Ni4Sn3Sb (C2/m)

This crystal was derived from Ni4Sn3Sb (Pmm2; itself a constructed crystal) by rearranging the Sn and Sb atoms into a pattern of space group C2/m.

VASP relaxed the cell in r2SCAN, with PBE PAW potentials (Ni, Sn_d, Sb), a 450 eV cutoff, Gaussian smearing of 0.1 eV. A copy was also relaxed with PBEsol (VASP) and the machine-learned potential SevenNet-l3i5.

Computing times, on virtual CPUs of a shared Intel Xeon server
Method | k-points | One run
r2SCAN (VASP) | 5×5×5 | not given
r2SCAN (GPAW) | 5×5×5 | 34 min on 8 CPUs
PBEsol (VASP) | 5×5×5 | not given
SevenNet-l3i5 | n/a | under 1 s on 1 CPU
PBEsol+DMFT (w2dynamics) | 6×6×6 | not given
One run is the wall time to compute the 16-atom cell from scratch, at fixed geometry with those k-points, plus any analysis of its bands, orbitals and charges, which differs between methods. DMFT's k-points and times are for primitive cells, which can have fewer atoms, and one run covers its bands and all the iterations of its loop.

The properties listed below are for a state with no moment on Ni. The density of states is a broadened average over interpolated bands, and can be 20% or more from the value at the Fermi level itself. The k-mesh alone can make changes of about 3% in the density of states, so its trend here is hardly resolved.

The crystal is monoclinic (C2/m). Its primitive cell in POSCAR format:
Ni4Sn3Sb
1.0
-3.9415 5.0452 -0.0005
-3.9415 -5.0452 -0.0004
3.9406 -0.0001 6.839
Ni Sn Sb
8 6 2
Direct
0.1248 0.8743 0.9991
0.6248 0.3743 0.9991
0.3818 0.6313 0.9991
0.8678 0.1174 0.9991
0.1248 0.8743 0.4991
0.6248 0.3743 0.4991
0.3792 0.6247 0.5039
0.8704 0.124 0.4944
0.1659 0.1656 0.3334
0.6678 0.6674 0.3334
0.5818 0.0812 0.6649
0.0837 0.5831 0.6649
0.1606 0.1696 0.8302
0.089 0.5791 0.168
0.6707 0.6609 0.8316
0.5789 0.0878 0.1667

Property | r2SCAN | PBEsol | SevenNet-l3i5
Formation energy (eV/atom) | −0.248 | −0.331 | −0.260
Volume per atom (Å³) | 17.00 | 16.73 | 17.43
Bulk modulus (GPa) | n/a | n/a | 116
Density of states within 0.4 eV of E_F (states/eV per atom) | 0.45 | 0.47 | n/a

It has no band gap in r2SCAN, and the states at the Fermi level are mainly Ni d. Dynamical mean-field theory (PBEsol+DMFT in w2dynamics; U = 8.5 eV and J = 0.93 eV on Ni d; a static U of 2 eV on Sb p) describes the paramagnet at 600 K. Such results depend on U and J, and some true Mott insulators stay metals. The paramagnet is a Fermi liquid. It has a mass enhancement of 1.2 and no large unscreened d moment.

At 0 K, SevenNet-l3i5 finds no imaginary vibration in a supercell of 64 atoms. In r2SCAN another ordering, of space group Cm, lies 3 meV/atom lower.